Relaxed structures from a DFT study of one added water molecule (whole or as two hydroxyls) in amorphous In-Ga-Zn oxide (In:Ga:Zn = 5:1:3)

They can include metastable forms and reference structures, such as a clean host or a free molecule. Learned potentials proposed many of the starting structures, and made any amorphous part.

A periodic cell (Ga8H2In40O97Zn24), relaxed in r2SCAN:
171
Lattice="12.9703 0 0 0 12.9703 0 0 0 12.9703" pbc="T T T"
Ga 4.862 8.272 0.046
O 11.662 9.61 0.041
O 10.833 3.447 0.25
In 3.673 5.008 0.154
O 7.722 0.987 0.257
O 3.348 2.869 0.284
O 3.525 9.486 0.287
O 12.723 12.12 0.568
O 5.425 12.061 0.702
In 6.188 2.881 0.788
Zn 0.824 0.671 0.931
O 0.978 7.794 0.932
O 9.165 11.272 0.916
In 9.196 2.277 0.962
O 5.593 4.961 1.242
O 9.663 8.004 1.221
In 7.379 12.245 1.417
O 0.729 2.572 1.547
In 7.293 6.273 1.549
O 5.813 7.836 1.6
O 12.27 5.673 1.698
In 11.002 12.245 1.653
Zn 12.095 3.695 1.803
O 9.234 5.449 1.827
In 12.763 9.41 1.788
O 10.436 1.13 2.108
O 2.463 0.413 2.215
O 3.03 4.938 2.229
Zn 3.044 9.371 2.167
O 5.039 1.887 2.315
In 2.835 2.681 2.347
In 9.205 9.687 2.334
O 7.716 2.985 2.352
O 1.447 10.398 2.398
In 4.39 12.563 2.387
In 1.228 6.36 2.565
In 10.624 6.785 2.805
O 7.318 10.464 2.881
O 11.087 10.549 2.906
O 2.958 7.571 3.054
O 7.784 0.207 3.248
In 4.716 6.009 3.16
Zn 5.82 9.215 3.17
O 12.369 7.923 3.289
O 4.294 10.524 3.272
O 10.97 3.456 3.409
In 1.347 12.078 3.499
In 8.919 4.301 3.623
O 6.955 5.742 3.61
O 12.449 12.914 3.563
In 6.639 1.849 3.835
O 9.149 8.203 3.785
Zn 11.295 1.603 3.926
O 0.885 4.92 4.036
O 5.126 12.965 4.3
O 2.677 2.666 4.445
O 5.295 7.809 4.471
Zn 12.056 4.516 4.691
O 10.181 5.726 4.659
In 7.718 11.743 4.688
O 8.207 2.976 5.013
Ga 12.688 8.496 5.03
O 0.175 10.289 5.042
In 11.482 11.669 5.003
Ga 2.274 4.376 5.098
O 3.801 5.468 5.088
Zn 6.969 6.969 5.147
In 3.197 7.809 5.133
O 2.5 12.356 5.214
H 0.554 2.425 5.292
Ga 9.448 8.937 5.414
O 9.557 10.798 5.435
In 4.514 11.189 5.39
O 10.635 0.634 5.549
In 3.764 1.226 5.523
O 1.119 7.453 5.489
O 12.627 2.658 5.572
O 5.65 2.3 5.672
O 6.469 10.453 5.704
O 11.086 8.312 6.021
O 3.132 9.747 6.082
Zn 9.274 1.896 6.295
Zn 6.912 3.781 6.293
O 8.012 0.043 6.385
O 8.06 8.123 6.391
O 12.25 5.437 6.483
O 6.554 5.636 6.642
In 1.465 11.077 6.597
In 10.453 6.394 6.724
O 1.822 4.423 6.925
O 12.628 12.052 6.928
O 4.794 12.744 6.973
Zn 11.767 0.981 7.214
O 3.214 7.137 7.189
Ga 7.045 9.538 7.233
In 6.462 1.036 7.307
O 2.733 1.548 7.338
In 4.523 5.589 7.27
In 1.074 6.468 7.394
Zn 9.229 11.919 7.395
H 1.73 1.505 7.46
O 7.807 2.603 7.595
In 12.592 3.677 7.616
O 10.645 2.732 7.687
O 4.69 3.687 8.029
O 9.279 5.411 8.074
O 1.118 8.546 8.145
In 3.313 9.047 8.115
O 5.482 9.381 8.105
O 8.511 10.301 8.113
O 0.369 1.803 8.199
Zn 2.774 3.368 8.431
O 2.647 11.309 8.379
O 10.559 12.732 8.506
In 7.372 6.133 8.583
Zn 12.176 11.565 8.732
In 3.812 0.156 8.794
O 11.052 7.53 8.864
O 12.884 5.336 9.031
In 9.097 3.367 9.068
O 5.338 6.655 9.1
O 5.798 1.081 9.31
In 9.654 9.035 9.312
O 7.825 7.915 9.527
O 2.646 5.095 9.553
O 7.245 4.334 9.774
Zn 11.05 5.87 9.788
In 12.896 8.45 9.812
O 11.524 10.06 9.767
O 3.042 1.839 9.927
In 5.414 3.149 9.89
Zn 5.508 8.574 9.85
O 0.528 12.145 10.135
Ga 10.277 0.442 10.215
In 0.744 1.337 10.218
O 8.79 1.51 10.21
O 3.531 9.106 10.166
Zn 4.049 6.107 10.421
In 2.364 10.885 10.478
O 10.205 4.382 10.615
Ga 1.121 5.182 10.575
O 11.69 1.412 10.743
O 0.445 3.426 10.939
O 3.946 12.201 10.965
O 0.729 7.002 11.059
In 7.13 0.728 11.159
Zn 11.523 3.154 11.407
O 4.964 4.605 11.377
O 0.948 9.708 11.368
O 7.141 11.665 11.372
Zn 7.652 8.083 11.482
O 9.28 9.16 11.459
O 10.382 12.072 11.452
Zn 6.864 4.935 11.615
O 5.978 9.054 11.742
In 12.298 11.174 11.685
O 5.58 1.985 11.837
In 3.624 1.204 11.908
Zn 8.863 11.04 11.911
Zn 5.362 11.056 11.949
O 11.026 6.646 12.001
O 1.581 1.045 12.16
O 3.796 6.957 12.23
Zn 2.085 8.273 12.274
O 7.818 6.433 12.43
O 1.588 5.097 12.544
In 9.631 5.129 12.64
Ga 10.477 8.306 12.59
Zn 1.317 3.144 12.712
O 7.964 3.702 12.697
Zn 12.925 6.395 12.878

A periodic cell (Ga8H2In40O97Zn24), relaxed in HSE06:
171
Lattice="12.9703 0 0 0 12.9703 0 0 0 12.9703" pbc="T T T"
Ga 4.842 8.261 0.043
In 3.709 4.996 0.121
O 11.689 9.608 0.054
O 7.717 0.965 0.254
O 3.368 2.867 0.277
O 10.832 3.448 0.253
O 3.491 9.445 0.309
O 12.717 12.158 0.545
O 5.472 12.004 0.74
In 6.225 2.827 0.761
Zn 0.858 0.683 0.898
In 9.213 2.244 0.915
O 9.16 11.258 0.933
O 0.961 7.787 0.958
O 5.653 4.872 1.067
O 9.707 8.021 1.252
In 7.402 12.241 1.449
O 0.768 2.584 1.541
In 7.237 6.203 1.55
O 5.75 7.784 1.614
In 11.013 12.219 1.636
O 12.277 5.668 1.726
Zn 12.123 3.694 1.781
O 9.201 5.45 1.849
In 12.74 9.382 1.829
O 10.401 1.083 2.092
O 2.484 0.412 2.198
O 3.102 4.979 2.207
Zn 3.01 9.385 2.183
O 5.07 1.872 2.293
In 2.871 2.698 2.329
O 7.756 2.953 2.335
In 9.212 9.678 2.361
O 1.402 10.397 2.434
In 4.404 12.568 2.373
In 1.236 6.354 2.558
In 10.611 6.781 2.808
O 7.34 10.449 2.915
O 11.083 10.549 2.901
O 2.909 7.592 3.104
In 4.666 6.1 3.192
Zn 5.803 9.228 3.162
O 7.742 0.189 3.283
O 12.347 7.912 3.325
O 4.282 10.542 3.266
O 11.027 3.411 3.401
In 1.359 12.108 3.472
In 9.015 4.205 3.575
O 6.791 5.772 3.577
O 12.452 12.883 3.569
In 6.642 1.861 3.82
O 9.163 8.194 3.803
Zn 11.297 1.552 3.903
O 0.929 4.919 4.019
O 5.075 0.007 4.29
O 2.728 2.693 4.418
O 5.244 7.879 4.511
O 10.171 5.677 4.617
Zn 12.119 4.471 4.682
In 7.745 11.733 4.716
O 8.217 2.985 4.997
In 11.491 11.659 5.019
Ga 2.298 4.385 5.104
O 3.796 5.499 5.112
Zn 6.907 6.98 5.141
Ga 12.659 8.464 5.074
O 0.128 10.252 5.109
In 3.155 7.84 5.171
O 2.475 12.367 5.197
H 0.577 2.398 5.33
Ga 9.432 8.922 5.436
O 9.57 10.782 5.437
In 4.503 11.203 5.376
O 10.637 0.622 5.542
In 3.764 1.235 5.506
O 1.099 7.444 5.547
O 12.652 2.64 5.587
O 5.666 2.29 5.654
O 6.455 10.512 5.734
O 11.046 8.246 6.045
O 3.118 9.78 6.101
Zn 9.271 1.891 6.299
Zn 6.917 3.784 6.276
O 8.023 0.04 6.409
O 8.007 8.147 6.37
O 12.243 5.403 6.467
In 10.433 6.311 6.646
In 1.462 11.11 6.584
O 6.57 5.642 6.65
O 1.814 4.425 6.915
O 12.632 12.061 6.939
O 4.781 12.766 6.96
Zn 11.77 0.985 7.21
O 3.23 7.162 7.202
Ga 7.03 9.556 7.235
In 6.46 1.035 7.285
O 2.73 1.564 7.306
In 4.545 5.629 7.263
H 1.738 1.524 7.441
In 1.092 6.45 7.436
Zn 9.225 11.912 7.434
O 7.794 2.61 7.596
In 12.587 3.673 7.618
O 10.634 2.743 7.684
O 4.682 3.731 8.018
O 9.294 5.438 8.074
In 3.305 9.066 8.125
O 5.477 9.398 8.113
O 8.522 10.276 8.116
O 0.369 1.82 8.206
O 1.138 8.5 8.198
Zn 2.777 3.393 8.425
O 2.623 11.341 8.379
O 10.562 12.742 8.518
In 7.383 6.145 8.593
In 3.797 0.173 8.767
Zn 12.183 11.584 8.751
O 12.873 5.327 9.017
O 11.068 7.565 8.953
In 9.094 3.364 9.068
O 5.354 6.669 9.093
O 5.789 1.101 9.278
In 9.657 9.034 9.342
O 2.606 5.14 9.519
O 7.841 7.906 9.551
Zn 11.031 5.86 9.749
In 5.473 3.162 9.831
O 7.269 4.354 9.778
In 12.887 8.459 9.83
O 11.528 10.08 9.784
O 3.015 1.833 9.886
Zn 5.508 8.59 9.856
Ga 10.281 0.445 10.227
In 0.727 1.351 10.217
O 8.787 1.503 10.204
O 3.546 9.158 10.158
O 0.529 12.163 10.159
Zn 4.045 6.096 10.387
In 2.365 10.91 10.474
O 10.194 4.387 10.607
Ga 1.111 5.199 10.578
O 11.682 1.432 10.739
O 0.44 3.446 10.944
O 3.941 12.223 10.967
In 7.133 0.724 11.144
O 0.698 7.001 11.077
O 4.942 4.573 11.299
O 7.155 11.674 11.331
Zn 11.519 3.176 11.397
O 0.959 9.722 11.354
Zn 7.656 8.07 11.504
O 9.284 9.157 11.486
O 10.391 12.081 11.467
Zn 6.831 4.907 11.657
In 12.304 11.169 11.69
In 3.628 1.247 11.848
O 5.595 1.973 11.809
O 5.977 9.05 11.764
Zn 8.869 11.045 11.922
Zn 5.387 11.078 11.938
O 1.6 1.082 12.135
O 11.009 6.634 12.062
O 3.812 6.942 12.204
Zn 2.062 8.274 12.289
O 1.616 5.104 12.538
O 7.809 6.415 12.453
In 9.616 5.123 12.645
Ga 10.489 8.311 12.611
Zn 1.344 3.159 12.7
O 8.007 3.663 12.667
Zn 12.914 6.39 12.893

A periodic cell (Ga8H2In40O97Zn24), relaxed in r2SCAN:
171
Lattice="12.9703 0 0 0 12.9703 0 0 0 12.9703" pbc="T T T"
Ga 4.873 8.357 0.028
O 11.667 9.691 0.038
In 3.695 5.065 0.137
O 7.753 0.954 0.192
O 3.396 2.906 0.262
O 10.825 3.507 0.26
O 3.495 9.514 0.305
O 12.819 12.116 0.546
O 5.468 12.064 0.638
In 6.192 2.899 0.763
O 9.024 11.161 0.795
Zn 0.791 0.74 0.903
In 9.201 2.277 0.866
O 0.928 7.826 0.978
In 10.86 12.16 1.126
O 5.592 4.966 1.235
O 9.712 8.074 1.229
In 7.378 12.272 1.433
O 0.751 2.614 1.515
In 7.258 6.299 1.54
O 5.847 7.897 1.563
O 12.255 5.687 1.719
Zn 12.112 3.702 1.821
O 9.217 5.502 1.81
In 12.732 9.459 1.835
O 10.514 1.036 1.864
O 2.536 0.442 2.107
O 3.023 4.97 2.207
Zn 3.052 9.364 2.185
O 5.117 1.864 2.28
In 2.883 2.695 2.308
O 7.779 2.977 2.301
In 4.438 12.551 2.344
In 9.225 9.741 2.37
O 1.451 10.378 2.435
In 1.225 6.356 2.58
In 10.621 6.842 2.794
O 11.091 10.753 2.779
O 7.335 10.507 2.887
O 2.928 7.577 3.066
O 7.937 0.229 3.232
In 4.698 5.981 3.196
Zn 5.858 9.213 3.154
O 4.338 10.524 3.221
O 12.357 7.971 3.343
In 1.415 12.133 3.378
O 11.024 3.374 3.46
In 8.927 4.325 3.583
O 6.96 5.731 3.606
Zn 11.084 1.447 3.688
O 12.665 0.144 3.796
In 6.71 1.834 3.802
O 9.185 8.243 3.791
O 0.837 4.843 3.998
O 5.26 12.939 4.239
O 2.859 2.702 4.38
O 5.294 7.793 4.432
O 10.211 5.736 4.613
Zn 11.994 4.613 4.652
In 7.774 11.763 4.686
In 11.526 11.71 4.925
H 0.236 1.313 4.974
O 8.257 2.99 4.974
Ga 2.233 4.321 5.076
O 3.743 5.467 5.081
In 3.172 7.803 5.131
Ga 12.72 8.472 5.116
O 0.149 10.275 5.101
O 2.616 12.324 5.067
Zn 6.94 6.955 5.163
In 4.58 11.156 5.341
Ga 9.475 8.938 5.441
O 9.627 10.799 5.401
O 10.659 0.691 5.468
In 3.874 1.199 5.468
O 1.103 7.363 5.578
O 6.539 10.402 5.627
O 5.742 2.269 5.657
O 0.312 1.926 5.75
O 3.136 9.765 6.032
O 11.09 8.273 6.061
H 1.133 1.669 6.235
Zn 9.314 1.897 6.268
Zn 6.964 3.775 6.261
O 8.093 0.033 6.388
O 8.078 8.095 6.388
O 12.183 5.269 6.476
In 1.528 11.205 6.517
O 6.516 5.598 6.634
In 10.476 6.377 6.764
O 1.79 4.402 6.897
O 12.67 12.137 6.926
O 4.949 12.616 6.945
Zn 11.88 1.035 7.198
O 2.744 1.264 7.167
O 3.325 7.2 7.15
Ga 7.078 9.546 7.191
In 6.519 1.004 7.3
In 4.479 5.543 7.287
Zn 9.31 11.951 7.425
O 7.86 2.587 7.557
In 1.274 6.437 7.569
O 10.678 2.673 7.693
In 12.479 3.789 7.872
O 4.448 3.65 8.012
O 9.243 5.377 8.046
Zn 2.553 2.956 8.066
In 3.355 9.101 8.074
O 5.525 9.42 8.068
O 8.562 10.307 8.053
O 1.175 8.528 8.185
O 0.456 2.058 8.338
O 2.668 11.28 8.34
In 7.353 6.128 8.565
O 10.614 12.734 8.591
In 3.815 0.152 8.667
Zn 12.246 11.581 8.706
O 11.021 7.555 8.859
In 9.066 3.37 9.072
O 12.799 5.466 9.101
O 5.359 6.666 9.08
O 5.803 1.123 9.27
In 9.652 9.054 9.286
O 2.487 5.619 9.411
O 7.824 7.921 9.517
O 7.162 4.294 9.72
In 5.227 3.159 9.844
In 12.904 8.469 9.793
Zn 5.576 8.597 9.803
O 11.55 10.102 9.773
O 3.087 1.84 9.883
Zn 11.011 5.979 9.927
O 3.612 9.117 10.129
O 0.597 12.181 10.11
In 0.792 1.381 10.248
O 8.861 1.533 10.242
Ga 10.348 0.464 10.295
Zn 3.993 6.287 10.394
In 2.447 10.879 10.45
O 10.188 4.394 10.609
Ga 1.119 5.303 10.6
O 11.749 1.435 10.855
O 0.464 3.528 10.941
O 3.987 12.218 10.937
In 7.122 0.797 11.082
O 7.171 11.721 11.146
O 0.601 7.069 11.158
O 4.863 4.678 11.295
O 1.013 9.722 11.337
Zn 11.552 3.219 11.419
O 9.285 9.189 11.42
Zn 6.794 4.928 11.544
Zn 7.66 8.089 11.475
In 12.421 11.173 11.635
O 10.449 12.131 11.641
O 6.01 9.115 11.725
O 5.581 2.031 11.807
Zn 5.446 11.111 11.846
Zn 8.824 11.069 11.782
In 3.651 1.196 11.885
O 10.948 6.684 11.996
O 1.614 1.113 12.159
O 3.799 7.029 12.25
Zn 2.058 8.301 12.35
O 7.76 6.426 12.402
O 1.623 5.169 12.536
O 7.931 3.708 12.64
In 9.572 5.151 12.632
Ga 10.48 8.379 12.581
Zn 1.366 3.212 12.694
Zn 12.876 6.43 12.924

A periodic cell (Ga8H2In40O97Zn24), relaxed in HSE06:
171
Lattice="12.9703 0 0 0 12.9703 0 0 0 12.9703" pbc="T T T"
Ga 4.846 8.319 0.037
In 3.742 5.035 0.071
O 11.691 9.696 0.07
O 7.718 0.924 0.186
O 3.409 2.9 0.24
O 10.847 3.497 0.25
O 3.466 9.456 0.338
O 12.824 12.152 0.534
In 6.271 2.783 0.7
O 5.522 11.983 0.701
In 9.238 2.22 0.767
O 5.74 4.831 0.85
O 9.032 11.142 0.841
Zn 0.851 0.748 0.859
O 0.91 7.814 0.996
In 10.887 12.106 1.141
O 9.766 8.087 1.271
O 0.808 2.624 1.502
In 7.193 6.199 1.538
In 7.409 12.254 1.476
O 5.736 7.797 1.609
O 12.267 5.666 1.747
Zn 12.156 3.684 1.763
O 9.177 5.479 1.824
O 10.451 0.966 1.855
In 12.711 9.418 1.888
O 2.547 0.448 2.111
O 5.149 1.854 2.238
O 3.157 5.047 2.16
Zn 3.013 9.392 2.209
In 2.931 2.728 2.278
O 7.838 2.907 2.263
In 4.441 12.564 2.32
In 9.237 9.716 2.419
In 1.238 6.35 2.549
O 1.399 10.381 2.488
In 10.609 6.815 2.78
O 11.094 10.724 2.795
O 7.36 10.475 2.935
O 2.849 7.62 3.151
Zn 5.831 9.238 3.157
O 4.315 10.553 3.223
O 7.881 0.201 3.284
In 4.615 6.164 3.251
O 11.097 3.285 3.414
O 12.338 7.931 3.386
In 1.426 12.159 3.37
In 9.082 4.148 3.482
O 6.71 5.773 3.549
Zn 11.087 1.356 3.666
O 12.654 0.085 3.824
In 6.701 1.844 3.776
O 9.192 8.201 3.819
O 0.918 4.856 3.967
O 5.174 0.008 4.22
O 2.915 2.769 4.337
O 10.193 5.637 4.517
O 5.224 7.909 4.513
Zn 12.094 4.493 4.585
In 7.816 11.745 4.731
O 8.269 3 4.95
H 0.233 1.295 4.979
In 11.532 11.673 4.975
Ga 2.266 4.352 5.103
O 3.728 5.537 5.136
Zn 6.871 6.985 5.138
O 2.564 12.328 5.088
In 3.095 7.856 5.207
Ga 12.666 8.399 5.172
O 0.085 10.195 5.189
In 4.549 11.195 5.326
In 3.854 1.234 5.425
O 9.635 10.754 5.393
O 10.646 0.666 5.477
Ga 9.455 8.902 5.471
O 5.751 2.28 5.618
O 0.316 1.953 5.706
O 1.065 7.339 5.69
O 6.506 10.493 5.676
O 11.026 8.139 6.091
O 3.125 9.807 6.072
H 1.121 1.714 6.221
Zn 6.959 3.791 6.22
Zn 9.305 1.91 6.282
O 8.096 0.038 6.428
O 12.109 5.115 6.39
O 8.003 8.132 6.367
In 1.494 11.18 6.519
O 6.578 5.627 6.637
In 10.404 6.191 6.564
O 1.766 4.41 6.908
O 12.653 12.113 6.933
O 4.907 12.675 6.912
O 2.738 1.386 7.11
Zn 11.841 1.024 7.201
O 3.345 7.254 7.204
Ga 7.062 9.58 7.2
In 6.498 1.026 7.26
In 4.549 5.633 7.261
Zn 9.273 11.973 7.518
O 7.816 2.625 7.564
O 10.625 2.708 7.693
In 1.327 6.465 7.662
In 12.5 3.761 7.849
O 4.522 3.74 7.986
Zn 2.655 3.055 8.066
O 9.307 5.458 8.095
In 3.372 9.161 8.115
O 5.531 9.469 8.105
O 8.578 10.289 8.064
O 0.325 1.972 8.316
O 1.217 8.561 8.26
O 2.64 11.343 8.345
In 3.75 0.209 8.587
In 7.387 6.159 8.594
O 10.612 12.757 8.624
Zn 12.254 11.614 8.736
O 12.804 5.464 9.036
O 11.081 7.651 9.034
In 9.061 3.359 9.083
O 5.391 6.704 9.064
O 5.779 1.146 9.223
In 9.66 9.075 9.34
O 2.471 5.617 9.406
O 7.84 7.937 9.553
O 3.017 1.831 9.806
In 5.374 3.198 9.763
O 7.224 4.352 9.761
Zn 10.958 5.949 9.787
In 12.902 8.512 9.832
Zn 5.598 8.633 9.831
O 11.555 10.164 9.823
O 0.598 12.203 10.142
In 0.76 1.391 10.222
O 8.839 1.507 10.233
O 3.648 9.215 10.152
Ga 10.348 0.469 10.331
Zn 4.012 6.261 10.346
In 2.446 10.934 10.462
O 10.201 4.401 10.587
Ga 1.104 5.323 10.598
O 11.738 1.443 10.894
O 0.464 3.55 10.901
In 7.105 0.752 11.046
O 3.979 12.248 10.998
O 7.171 11.697 11.139
O 4.83 4.636 11.179
O 0.619 7.08 11.161
O 1.029 9.753 11.345
Zn 11.562 3.248 11.392
Zn 7.674 8.075 11.514
O 9.293 9.188 11.469
O 5.6 2.017 11.744
Zn 6.738 4.899 11.668
In 12.424 11.179 11.653
O 10.438 12.143 11.678
In 3.648 1.261 11.785
O 6.015 9.093 11.78
Zn 8.823 11.066 11.828
Zn 5.441 11.111 11.871
O 1.625 1.167 12.114
O 10.963 6.671 12.08
O 3.818 7 12.205
Zn 2.042 8.296 12.346
O 7.785 6.413 12.435
O 1.64 5.163 12.528
O 8.037 3.633 12.575
In 9.578 5.142 12.623
Ga 10.504 8.376 12.61
Zn 1.39 3.217 12.659
Zn 12.86 6.426 12.922
